Relaxed structures from a DFT study of these cases:
- tetrakis(dimethylamido)hafnium adsorbed on a full inhibitor layer of butylphosphonic acid (bound by BuPO3H2 + OH* → PC4H10O3* + H2O; 3.4 per nm²) on amorphous TiO2 with 4.1 OH per nm²
- the reaction [C4H10O3P]H* + Hf(NMe2)4 → [C4H10O3P]Hf(NMe2)3* + HNMe2 (Hf(NMe2)4 = tetrakis(dimethylamido)hafnium) at a full inhibitor layer of butylphosphonic acid (bound by BuPO3H2 + OH* → PC4H10O3* + H2O; 3.4 per nm²) on amorphous TiO2 with 4.1 OH per nm²
- the reaction O-H* + Hf(NMe2)4 → O-Hf(NMe2)3* + HNMe2 (Hf(NMe2)4 = tetrakis(dimethylamido)hafnium) at a full inhibitor layer of butylphosphonic acid (bound by BuPO3H2 + OH* → PC4H10O3* + H2O; 3.4 per nm²) on amorphous TiO2 with 4.1 OH per nm²
- tetrakis(dimethylamido)hafnium adsorbed on a full inhibitor layer of butylphosphonic acid (bound by BuPO3H2 + OH* → PC4H10O3* + H2O; 3.4 per nm²), less one molecule per cell, on amorphous TiO2 with 4.1 OH per nm²
- the reaction O-H* + Hf(NMe2)4 → O-Hf(NMe2)3* + HNMe2 (Hf(NMe2)4 = tetrakis(dimethylamido)hafnium) at a full inhibitor layer of butylphosphonic acid (bound by BuPO3H2 + OH* → PC4H10O3* + H2O; 3.4 per nm²), less one molecule per cell, on amorphous TiO2 with 4.1 OH per nm²
- the reaction [C4H10O3P]H* + Hf(NMe2)4 → [C4H10O3P]Hf(NMe2)3* + HNMe2 (Hf(NMe2)4 = tetrakis(dimethylamido)hafnium) at a full inhibitor layer of butylphosphonic acid (bound by BuPO3H2 + OH* → PC4H10O3* + H2O; 3.4 per nm²), less one molecule per cell, on amorphous TiO2 with 4.1 OH per nm²

They can include metastable forms and reference structures, such as a clean host or a free molecule. Learned potentials proposed many of the starting structures, and made any amorphous part.

A slab (C24H66HfN4O83P4Ti36), relaxed in r2SCAN+rVV10 with the first 47 atoms held:
218
Lattice="13 0 0 -6.5 11.2583 0 0 0 32.5" pbc="T T F"
O 7.145 3.862 6
O -3.152 5.491 6.403
O 4.19 3.112 6.476
O 3.922 0.177 6.751
Ti 8.773 4.061 6.781
O -2.293 8.465 6.923
O 9.6 2.466 7.042
Ti 5.65 3.967 7.07
Ti -2.344 6.75 7.476
Ti 3.905 1.723 7.724
O 5.365 5.664 7.66
Ti -2.189 10.043 7.885
O -0.652 6.258 7.987
Ti 9.406 1.253 8.396
O 8.118 4.448 8.43
O 4.618 8.38 8.356
O 4.009 11.092 8.418
O 5.609 2.754 8.466
O 7.615 0.843 8.588
O 2.293 1.978 8.579
O -0.467 9.516 8.633
O -3.709 9.711 8.83
Ti 5.281 6.845 9.042
O 4.681 0.531 9.054
O -3.212 6.684 9.059
O 7.301 7.459 9.077
O 1.489 4.777 9.332
O 6.505 10.214 9.358
Ti 4.756 9.804 9.48
Ti 6.247 1.338 9.596
Ti 8.244 5.801 9.605
Ti 0.101 5.889 9.558
Ti -5.105 9.102 9.731
O 9.809 2.031 9.945
O 3.756 6.204 9.909
Ti 1.299 1.832 10.098
Ti 0.307 9.35 10.187
O 2.165 9.78 10.227
O -0.526 1.768 10.281
O 6.402 5.481 10.282
O 0.693 7.411 10.531
Ti 2.87 4.807 10.566
O -1.097 5.112 10.661
O 4.293 3.589 10.766
O 5.373 8.192 10.752
O -0.17 11.157 10.923
O 1.778 0.325 10.963
O 6.789 2.581 11.094
Ti 10.985 1.408 11.197
O 8.898 5.06 11.16
O 1.818 3.077 11.348
O -1.34 8.965 11.324
O 4.416 10.7 11.267
Ti 5.792 4.255 11.438
O -4.416 8.754 11.433
Ti -2.451 4.96 11.828
Ti 2.694 10.111 11.947
O 10.708 3.071 12.121
O 1.942 5.526 12.096
O 8.881 0.695 12.166
O 4.624 5.625 12.31
Ti 1.522 7.306 12.268
O 3.14 8.138 12.33
Ti -2.844 8.582 12.276
Ti 5.084 7.515 12.363
O 0.959 9.341 12.434
O -2.436 6.779 12.51
Ti 2.214 0.084 12.736
Ti 7.538 1.807 12.658
Ti -0.675 10.42 12.724
O -2.643 10.526 12.818
O 6.824 6.967 12.959
O 11.886 1.186 13.065
Ti 1.869 3.364 13.221
O 6.114 3.954 13.351
O 5.562 9.026 13.379
O 6.297 0.745 13.472
O 2.292 1.643 13.61
O -5.493 10.367 13.628
O 8.331 2.907 13.83
O -2.151 4.79 13.771
O 0.401 6.877 13.777
Ti -1.535 2.999 13.86
O 0.241 3.549 13.909
Ti 7.357 8.373 13.934
Ti 5.372 10.82 13.918
H 0.315 5.93 13.975
O -3.738 8.198 14.03
Ti 4.674 5.058 14.148
O 3.598 10.482 14.113
O -0.916 9.227 14.224
O 3.151 4.121 14.296
Ti -2.913 6.462 14.399
O 4.366 6.848 14.524
Ti 7.426 4.22 14.842
O 8.576 5.585 14.979
O 10.564 2.413 15.299
O 1.615 8.747 15.274
Ti -0.19 8.078 15.351
O 12.476 0.042 15.612
O 5.84 4.951 15.626
O -1.73 6.967 15.605
O 6.8 7.985 15.622
O 8.352 0.44 15.713
H 4.511 0.784 15.798
Ti 2.743 9.95 15.82
H 5.346 2.988 16.146
Ti 5.128 7.456 16.089
H 6.202 0.768 16.32
O 4.273 8.986 16.322
Ti 9.209 1.784 16.364
O 7.757 3.147 16.402
O -0.907 4.279 16.393
H 3.027 2.432 16.49
O 0.736 6.257 16.464
C 5.185 1.021 16.627
H -0.767 3.288 16.623
H -5.211 9.902 16.936
P 12.112 0.6 17.013
N 5.092 2.46 16.979
H 2.271 6.456 17.005
O 10.569 0.545 17.13
O -0.357 8.905 17.129
O -0.29 1.976 17.237
C 3.694 2.86 17.245
H 3.617 3.943 17.19
O 3.258 6.432 17.181
P -0.021 5.223 17.256
H 8.538 5.403 17.341
H 4.902 0.414 17.486
H -3.414 8.337 17.569
O 1.918 9.925 17.682
H 1.838 0.054 17.825
H 9.979 3.874 17.811
H 0.762 3.308 17.851
C -5.256 10.394 17.911
O 1.017 4.253 17.974
H 7.615 6.761 17.955
O 5.4 6.891 17.982
H 3.381 2.527 18.232
H -2.101 5.651 18.237
P 0.71 9.167 18.2
H -2.622 9.76 18.204
H 5.668 9.831 18.227
C 6.289 10.732 18.22
Hf 6.948 3.131 18.319
C 8.17 5.87 18.253
H -1.035 7.009 18.435
N 8.901 2.185 18.519
C -1.087 5.927 18.522
C -3.298 8.945 18.47
P 3.998 6.725 18.577
H 10.957 2.679 18.67
C 9.982 3.175 18.651
H 9.032 6.196 18.847
O 1.141 7.811 18.832
N 7.338 4.967 19.042
C -4.634 9.477 18.953
H 2.15 7.894 19.148
H 2.867 4.781 19.234
H -2.804 8.329 19.224
H 7.68 8.647 19.154
H 6.19 11.212 19.2
H 10.026 0.576 19.304
H 4.289 1.043 19.326
O 3.508 7.924 19.328
H -0.134 11.099 19.286
H 8.291 0.45 19.519
C 9.12 1.143 19.522
H 4.582 4.587 19.548
H 9.872 3.763 19.57
C 3.745 5.287 19.642
C -0.015 10.054 19.579
H -1.017 9.655 19.747
N 5.939 2.238 19.876
C -0.778 5.477 19.948
H -4.516 10.016 19.901
H -0.766 4.384 20.012
H 6.523 6.59 20.101
C 4.749 1.483 20.209
H 0.231 5.806 20.215
C 6.989 5.616 20.29
H 9.216 1.586 20.52
H 1.899 9.802 20.595
H 3.997 2.113 20.702
H 2.019 3.311 20.7
H -2.788 5.689 20.684
H 4.978 0.661 20.901
H 7.594 3.098 20.897
H 6.296 5.019 20.879
H 7.886 5.799 20.901
H -1.807 7.123 20.871
C 0.841 9.916 20.856
C -1.782 6.032 20.951
C 6.695 2.503 21.097
C 3.495 5.683 21.103
H 2.612 6.328 21.143
H 0.43 7.835 21.18
H 0.774 10.843 21.432
H 4.323 6.295 21.468
H 7.023 1.573 21.576
C 2.036 3.677 21.73
H 6.101 3.062 21.833
C 0.433 8.76 21.76
H 1.14 4.286 21.869
H 4.171 3.843 21.989
C 3.289 4.49 22.032
H -0.596 8.916 22.106
H 1.956 2.811 22.39
C -1.465 5.629 22.384
H -1.45 4.541 22.491
H 2.393 8.434 22.616
H -0.484 6.004 22.685
C 1.37 8.62 22.952
H 3.236 4.859 23.061
H -2.202 6.024 23.085
H 1.075 7.795 23.603
H 1.38 9.531 23.556

A slab (C22H59HfN3O83P4Ti36), relaxed in r2SCAN+rVV10 with the first 47 atoms held:
208
Lattice="13 0 0 -6.5 11.2583 0 0 0 32.5" pbc="T T F"
O 7.145 3.862 6
O -3.152 5.491 6.403
O 4.19 3.112 6.476
O 3.922 0.177 6.751
Ti 8.773 4.061 6.781
O -2.293 8.465 6.923
O 9.6 2.466 7.042
Ti 5.65 3.967 7.07
Ti -2.344 6.75 7.476
Ti 3.905 1.723 7.724
O 5.365 5.664 7.66
Ti -2.189 10.043 7.885
O -0.652 6.258 7.987
Ti 9.406 1.253 8.396
O 8.118 4.448 8.43
O 4.618 8.38 8.356
O 4.009 11.092 8.418
O 5.609 2.754 8.466
O 7.615 0.843 8.588
O 2.293 1.978 8.579
O -0.467 9.516 8.633
O -3.709 9.711 8.83
Ti 5.281 6.845 9.042
O 4.681 0.531 9.054
O -3.212 6.684 9.059
O 7.301 7.459 9.077
O 1.489 4.777 9.332
O 6.505 10.214 9.358
Ti 4.756 9.804 9.48
Ti 6.247 1.338 9.596
Ti 8.244 5.801 9.605
Ti 0.101 5.889 9.558
Ti -5.105 9.102 9.731
O 9.809 2.031 9.945
O 3.756 6.204 9.909
Ti 1.299 1.832 10.098
Ti 0.307 9.35 10.187
O 2.165 9.78 10.227
O -0.526 1.768 10.281
O 6.402 5.481 10.282
O 0.693 7.411 10.531
Ti 2.87 4.807 10.566
O -1.097 5.112 10.661
O 4.293 3.589 10.766
O 5.373 8.192 10.752
O -0.17 11.157 10.923
O 1.778 0.325 10.963
O 6.766 2.552 11.136
Ti 10.998 1.437 11.205
O 8.885 5.049 11.157
O 1.816 3.083 11.333
O -1.362 8.985 11.297
O 4.35 10.748 11.275
Ti 5.824 4.241 11.424
O -4.475 8.771 11.441
Ti -2.453 4.948 11.816
Ti 2.641 10.141 11.95
O 2.002 5.529 12.104
O 10.627 3.055 12.171
Ti -2.888 8.583 12.24
O 8.708 0.702 12.294
O 4.707 5.605 12.322
Ti 1.532 7.306 12.276
O -2.434 6.795 12.439
Ti 5.083 7.553 12.385
O 3.137 8.178 12.357
O 0.937 9.313 12.404
Ti 2.195 0.089 12.742
Ti -0.727 10.354 12.695
Ti 7.367 1.814 12.8
O -2.679 10.503 12.79
O 6.833 7.056 12.911
O 11.955 1.194 13.048
Ti 1.949 3.381 13.21
O 6.336 3.939 13.361
O 5.52 9.062 13.432
O 6.125 0.743 13.451
O 2.314 1.646 13.585
O -2.056 4.836 13.724
O -5.519 10.395 13.667
Ti -1.425 3.027 13.849
O 0.426 6.823 13.765
O 0.357 3.629 13.915
H 0.312 5.87 13.928
Ti 7.371 8.417 13.93
O -3.716 8.233 13.987
Ti 5.359 10.867 13.972
Ti 4.784 5.026 14.114
O -0.899 9.189 14.166
O 3.549 10.593 14.242
O 3.294 4.079 14.256
Ti -2.838 6.497 14.329
O 8.034 2.445 14.48
O 4.423 6.777 14.511
O 8.551 5.659 14.66
Ti 7.498 4.32 15.034
O 10.653 2.441 15.187
O 1.656 8.686 15.231
Ti -0.143 8.066 15.342
O -1.703 6.967 15.573
O 6.865 7.939 15.619
O 12.415 0.052 15.685
O 5.962 5.117 15.678
Ti 2.92 9.742 15.889
Ti 8.971 2.013 16.066
Ti 5.31 7.189 16.104
O 4.305 8.733 16.296
O -0.935 4.284 16.368
O 8.447 3.758 16.591
O 0.719 6.228 16.591
H -1.03 3.321 16.692
O 10.199 0.423 16.751
H 2.327 6.213 16.944
P 11.739 0.559 17.012
H 5.379 2.908 17.024
O -0.405 8.975 17.001
O 3.305 6.13 17.141
O 7.865 1.47 17.306
P -0.033 5.134 17.312
O -0.819 1.946 17.406
H 9.028 5.884 17.436
H -5.371 10.048 17.483
O 1.873 9.971 17.513
H 4.541 1.517 17.714
C 4.85 2.554 17.921
H 0.669 3.194 17.901
O 1.015 4.109 17.931
H 3.941 3.167 17.999
O 5.372 6.848 18.01
H 7.815 7.05 17.991
P 0.579 9.409 18.104
H 5.248 9.707 18.133
C 8.491 6.247 18.313
C 5.729 10.672 18.297
H -1.352 6.754 18.38
C -5.752 10.524 18.393
H 1.219 0.255 18.451
P 3.927 6.642 18.527
H 6.247 0.288 18.569
Hf 7.611 3.154 18.557
H -1.987 5.133 18.608
C -1.071 5.731 18.644
H -3.394 9.149 18.846
N 7.783 5.172 18.972
H -3.774 6.707 18.991
O 0.897 8.198 19.016
H 9.336 0.632 19.122
N 5.695 2.652 19.101
O 3.305 7.889 19.064
H 1.939 8.038 19.09
C -0.217 10.613 19.132
H 5.329 11.074 19.231
H -1.244 10.267 19.281
H 2.894 4.797 19.524
H 7.205 8.705 19.531
H 4.652 4.662 19.612
C -5.347 9.7 19.609
C -3.837 9.59 19.745
H 10.76 1.487 19.755
C 3.812 5.349 19.756
C 9.693 1.284 19.919
H -3.394 10.581 19.883
N 8.966 2.541 19.956
H 6.487 6.47 20.025
C -0.476 5.674 20.052
H 0.525 6.11 20.067
H 4.745 1.106 20.189
C 7.2 5.657 20.206
C 5.017 2.168 20.276
H -0.374 4.63 20.366
H 1.524 10.365 20.413
H 4.079 2.71 20.457
H -5.768 10.159 20.512
C 0.515 10.781 20.477
H -3.548 8.972 20.598
H 7.146 0.588 20.681
H 6.674 4.859 20.744
H -1.469 7.462 20.661
H 9.609 0.747 20.875
H 10.579 3.498 20.927
H 7.969 6.06 20.887
C 9.496 3.336 21.047
H -2.378 6.006 20.995
C -1.37 6.434 21.023
H 9.015 4.307 21.108
H 5.647 2.28 21.161
C 3.763 5.922 21.18
H 2.231 3.538 21.299
H 2.905 6.596 21.26
H 4.647 6.543 21.351
H -0.337 9.053 21.409
C -0.205 10.113 21.639
H -1.211 10.538 21.737
H 9.359 2.82 22.009
C 2.375 4.063 22.246
H 4.531 4.182 22.195
C 3.675 4.858 22.271
H 1.518 4.725 22.383
C -0.846 6.433 22.45
H 0.158 6.865 22.499
H -0.792 5.417 22.85
H 1.551 9.815 22.87
C 0.558 10.265 22.947
H 2.352 3.316 23.041
H -1.489 7.017 23.112
H 7.194 0.061 23.202
H 3.766 5.357 23.241
H 0.036 9.784 23.776

A slab (C16H42O83P4Ti36), relaxed in r2SCAN+rVV10 with the first 47 atoms held:
181
Lattice="13 0 0 -6.5 11.2583 0 0 0 30" pbc="T T F"
O 7.145 3.862 6
O -3.152 5.491 6.403
O 4.19 3.112 6.476
O 3.922 0.177 6.751
Ti 8.773 4.061 6.781
O -2.293 8.465 6.923
O 9.6 2.466 7.042
Ti 5.65 3.967 7.07
Ti -2.344 6.75 7.475
Ti 3.905 1.723 7.724
O 5.365 5.664 7.66
Ti -2.189 10.043 7.885
O -0.652 6.258 7.987
Ti 9.406 1.253 8.396
O 8.118 4.448 8.43
O 4.618 8.38 8.356
O 4.009 11.092 8.418
O 5.609 2.754 8.466
O 7.615 0.843 8.588
O 2.293 1.978 8.579
O -0.467 9.516 8.633
O -3.709 9.711 8.83
Ti 5.281 6.845 9.042
O 4.681 0.531 9.054
O -3.212 6.684 9.059
O 7.301 7.459 9.077
O 1.489 4.777 9.332
O 6.505 10.214 9.357
Ti 4.756 9.804 9.48
Ti 6.247 1.338 9.596
Ti 8.244 5.801 9.605
Ti 0.101 5.889 9.558
Ti -5.105 9.102 9.731
O 9.809 2.031 9.945
O 3.756 6.204 9.909
Ti 1.299 1.832 10.098
Ti 0.307 9.35 10.187
O 2.165 9.78 10.227
O -0.526 1.768 10.281
O 6.402 5.481 10.282
O 0.693 7.411 10.531
Ti 2.87 4.807 10.566
O -1.097 5.112 10.661
O 4.293 3.589 10.766
O 5.373 8.192 10.752
O -0.17 11.157 10.923
O 1.778 0.325 10.963
O 6.779 2.573 11.095
O 8.882 5.024 11.149
Ti 10.99 1.417 11.197
O 1.828 3.086 11.321
O -1.361 8.973 11.346
O 4.384 10.726 11.256
Ti 5.802 4.263 11.441
O -4.468 8.796 11.447
Ti -2.461 4.954 11.812
Ti 2.691 10.097 11.94
O 10.672 3.061 12.141
O 1.979 5.528 12.1
O 8.805 0.688 12.173
O 4.692 5.621 12.307
Ti 1.521 7.306 12.287
O 3.137 8.156 12.344
Ti -2.906 8.587 12.276
Ti 5.112 7.545 12.396
O 0.95 9.319 12.419
O -2.511 6.782 12.461
Ti 7.456 1.763 12.65
Ti -0.72 10.326 12.734
Ti 2.182 0.092 12.756
O -2.684 10.513 12.83
O 6.848 7.056 12.961
O 11.916 1.196 13.092
Ti 1.918 3.406 13.186
O 6.246 3.944 13.372
O 5.537 9.093 13.41
O 6.267 0.697 13.486
O 2.273 1.668 13.576
O -2.129 4.818 13.742
O -5.514 10.426 13.737
Ti -1.437 3.033 13.822
O 0.285 3.687 13.81
O 0.409 6.84 13.788
H 0.251 5.886 13.909
O -3.765 8.218 14.021
Ti 7.329 8.439 14.002
Ti 5.349 10.867 14.032
O 8.287 2.604 14.098
Ti 4.753 5.046 14.135
O 3.235 4.114 14.235
O -0.89 9.228 14.236
O 3.553 10.586 14.157
Ti -2.963 6.461 14.353
O 4.459 6.856 14.431
O 8.549 5.548 14.938
H 7.161 0.288 15.006
Ti 7.404 4.198 15.035
O 1.601 8.684 15.226
O 10.681 2.538 15.284
Ti -0.199 8.029 15.413
O -1.778 6.99 15.527
O 7.936 0.285 15.602
H 4.253 1.887 15.576
Ti 9.024 1.886 15.74
O 5.878 5.012 15.66
O 6.771 7.994 15.668
O 12.286 0.07 15.783
Ti 2.693 9.897 15.83
Ti 5.102 7.396 16.084
O 4.205 8.912 16.249
H 5.013 0.532 16.411
C 4.716 1.579 16.518
O 8.064 3.178 16.495
O 0.12 3.89 16.58
O 3.208 6.037 16.644
H 2.217 6.181 16.556
O 0.561 6.335 16.633
H 5.629 2.164 16.662
O 10.068 0.51 16.838
H 2.817 3.512 16.873
H -0.309 3.019 16.979
H -2.418 5.164 17.007
P 11.619 0.554 17.126
O -0.351 8.935 17.106
P -0.069 5.177 17.416
H 2.881 1.101 17.513
O -0.892 1.886 17.587
H -5.545 10.071 17.592
C 3.74 1.758 17.676
H 5.208 4.069 17.745
O 1.979 9.745 17.672
C 3.214 3.184 17.837
C -1.79 5.248 17.893
H 8.379 5.229 17.859
O 5.075 6.761 17.942
H 8.243 6.989 17.876
H 7.29 1.005 18.106
P 3.811 5.898 18.127
H -2.227 7.334 18.189
P 0.63 9.33 18.232
H 5.063 9.668 18.238
C 4.284 4.177 18.319
H -1.899 4.302 18.443
C 5.537 10.633 18.408
H 2.374 3.185 18.535
C 8.298 6.099 18.512
C -5.938 10.522 18.51
H 0.983 0.273 18.571
H 4.202 1.433 18.616
O 0.629 5.011 18.807
C -2.186 6.42 18.79
H -1.166 10.747 18.764
H 9.262 2.438 18.91
H 1.475 5.515 18.983
H 7.348 6.02 19.043
H -3.466 9.337 18.95
C 7.079 0.729 19.143
O 2.809 6.363 19.143
H 1.647 7.598 19.139
C -0.16 10.644 19.176
O 0.835 8.162 19.251
H 5.125 11.056 19.331
H 4.53 4.019 19.374
H 6.397 1.497 19.525
C -3.529 6.185 19.477
H -1.41 6.57 19.545
H 9.06 0.011 19.562
H 7.196 8.684 19.628
C -5.461 9.72 19.714
C -3.943 9.77 19.834
C 9.021 2.135 19.932
H -3.601 10.805 19.921
C 8.367 0.759 19.956
H 9.533 5.263 20.068
H -3.701 6.994 20.191
H -0.266 10.286 20.203
H 8.353 2.894 20.347
H 9.948 2.15 20.507
H 7.083 10.126 20.624
H -3.583 9.226 20.709
H 8.146 0.471 20.99

A slab (C24H66HfN4O83P4Ti36), relaxed in r2SCAN+rVV10 with the first 47 atoms held:
218
Lattice="13 0 0 -6.5 11.2583 0 0 0 32.5" pbc="T T F"
O 7.145 3.862 6
O -3.152 5.491 6.403
O 4.19 3.112 6.476
O 3.922 0.177 6.751
Ti 8.773 4.061 6.781
O -2.293 8.465 6.923
O 9.6 2.466 7.042
Ti 5.65 3.967 7.07
Ti -2.344 6.75 7.476
Ti 3.905 1.723 7.724
O 5.365 5.664 7.66
Ti -2.189 10.043 7.885
O -0.652 6.258 7.987
Ti 9.406 1.253 8.396
O 8.118 4.448 8.43
O 4.618 8.38 8.356
O 4.009 11.092 8.418
O 5.609 2.754 8.466
O 7.615 0.843 8.588
O 2.293 1.978 8.579
O -0.467 9.516 8.633
O -3.709 9.711 8.83
Ti 5.281 6.845 9.042
O 4.681 0.531 9.054
O -3.212 6.684 9.059
O 7.301 7.459 9.077
O 1.489 4.777 9.332
O 6.505 10.214 9.358
Ti 4.756 9.804 9.48
Ti 6.247 1.338 9.596
Ti 8.244 5.801 9.605
Ti 0.101 5.889 9.558
Ti -5.105 9.102 9.731
O 9.809 2.031 9.945
O 3.756 6.204 9.909
Ti 1.299 1.832 10.098
Ti 0.307 9.35 10.187
O 2.165 9.78 10.227
O -0.526 1.768 10.281
O 6.402 5.481 10.282
O 0.693 7.411 10.531
Ti 2.87 4.807 10.566
O -1.097 5.112 10.661
O 4.293 3.589 10.766
O 5.373 8.192 10.752
O -0.17 11.157 10.923
O 1.778 0.325 10.963
O 6.794 2.57 11.076
Ti 10.989 1.414 11.201
O 8.883 5.027 11.152
O 1.799 3.092 11.337
O -1.367 8.981 11.34
O 4.39 10.718 11.255
Ti 5.813 4.253 11.426
O -4.469 8.806 11.449
Ti -2.456 4.956 11.812
Ti 2.691 10.086 11.924
O 10.696 3.065 12.139
O 1.973 5.531 12.103
O 8.845 0.676 12.191
O 4.709 5.649 12.294
Ti 1.517 7.308 12.306
Ti -2.909 8.596 12.283
Ti 5.111 7.579 12.407
O 3.14 8.161 12.36
O 0.954 9.318 12.413
O -2.505 6.793 12.451
Ti 7.483 1.761 12.634
Ti -0.72 10.331 12.727
Ti 2.167 0.076 12.759
O -2.689 10.528 12.828
O 6.833 7.056 13.003
O 11.93 1.194 13.102
Ti 1.909 3.398 13.202
O 6.273 3.94 13.328
O 6.311 0.692 13.473
O 5.536 9.1 13.45
O 2.254 1.657 13.57
O -2.065 4.838 13.726
Ti -1.408 3.036 13.828
O 0.46 6.873 13.843
O -5.504 10.411 13.781
O 0.324 3.663 13.982
H 0.265 5.928 13.969
O -3.771 8.214 14.027
O 8.321 2.604 14.068
Ti 4.775 5.06 14.09
Ti 7.316 8.422 14.061
Ti 5.387 10.892 14.09
O 3.286 4.077 14.175
O -0.903 9.236 14.207
Ti -2.92 6.473 14.35
O 3.615 10.605 14.304
O 4.417 6.841 14.488
O 8.603 5.548 14.93
H 7.201 0.268 15.031
H 4.349 1.746 14.99
Ti 7.445 4.205 14.984
O 10.689 2.583 15.276
O 1.602 8.746 15.27
O -1.749 7.018 15.524
Ti -0.196 8.115 15.467
O 7.964 0.297 15.638
O 5.924 5.029 15.59
H 4.76 0.182 15.692
Ti 9.041 1.89 15.733
O 6.731 7.962 15.72
O 12.338 0.158 15.823
C 4.603 1.239 15.922
Ti 2.731 9.888 15.943
Ti 5.082 7.306 16.15
H 5.56 1.642 16.275
O 8.049 3.178 16.449
H 2.786 3.353 16.369
O 4.165 8.812 16.434
H 2.578 0.959 16.554
O 3.09 5.881 16.739
H 2.127 6.148 16.781
O 0.493 6.599 16.831
O 10.115 0.583 16.888
C 3.493 1.417 16.945
O -0.468 9.235 17.005
P 11.671 0.695 17.15
H 5.209 3.653 17.125
H -2.272 5.145 17.105
C 3.173 2.871 17.267
H -0.166 3.414 17.508
O -0.875 2.054 17.556
O 0.439 4.23 17.567
H -5.475 10.177 17.64
O 1.886 9.8 17.735
C 4.355 3.695 17.797
H 7.816 6.033 17.757
H -2.932 7.358 17.751
H 3.723 0.876 17.87
P -0.083 5.667 17.918
O 5.119 6.375 17.878
H 5.607 0.373 18.029
H 2.358 2.893 17.987
P 3.911 5.421 18.032
C -1.864 5.511 18.05
H 7.955 1.246 18.104
P 0.429 9.715 18.173
H 8.558 4.545 18.338
H 5.158 9.824 18.263
C 5.622 10.795 18.44
H 1.084 0.432 18.523
C -5.853 10.685 18.534
C -2.621 6.731 18.591
C 8.147 5.504 18.654
C 6.321 0.035 18.779
H 4.692 3.334 18.775
H -1.96 4.676 18.759
C 7.369 1.125 19.014
H -3.437 9.429 18.956
H 6.844 2.076 19.158
H -1.955 7.342 19.206
H 7.26 5.303 19.258
O 3.152 5.546 19.311
O 0.442 6.101 19.285
H 0.487 7.822 19.342
H 9.921 2.148 19.413
H 1.259 3.653 19.386
C 9.164 6.326 19.426
O 0.243 8.783 19.405
H 5.201 11.199 19.368
H -0.745 11.079 19.69
H 8.691 7.231 19.814
H 4.148 7.695 19.788
H 7.196 8.933 19.776
H 3.28 9.232 19.809
C -5.381 9.944 19.778
C -3.86 9.882 19.856
H -3.434 10.884 19.947
H 2.173 1.602 20.027
H 2.36 11.209 20.017
C 8.322 0.89 20.175
C 9.321 2.033 20.321
H 9.507 5.762 20.301
H -0.231 2.034 20.353
H 3.324 2.904 20.448
N 1.308 3.509 20.394
C 3.623 8.395 20.436
H 8.81 2.983 20.502
H -0.785 3.712 20.502
C 2.336 2.49 20.645
H -3.518 9.3 20.715
H -5.78 10.439 20.671
C -0.012 3.008 20.806
H -1.32 5.896 20.901
H 7.752 0.769 21.103
Hf 1.861 5.814 21.06
N 2.521 7.767 21.132
H 4.36 8.81 21.147
H 10.005 1.859 21.154
H 4.78 6.19 21.623
H 1.627 9.636 21.552
H 2.298 2.192 21.691
H -0.041 2.923 21.893
C -1.176 5.989 21.975
C 1.954 8.723 22.067
H 5.284 4.592 22.2
N 0.228 5.929 22.311
H -1.628 6.944 22.289
N 3.216 5.01 22.39
C 4.599 5.436 22.392
H -1.752 5.19 22.472
H 1.087 8.308 22.579
H 2.693 9.027 22.827
H 3.626 3.132 23.29
H 1.945 3.696 23.422
C 2.988 4.023 23.415
H 4.894 5.871 23.361
C 0.388 6.074 23.748
H 1.442 6.112 24.023
H -0.085 7.001 24.108
H -0.084 5.244 24.297
H 3.21 4.424 24.418
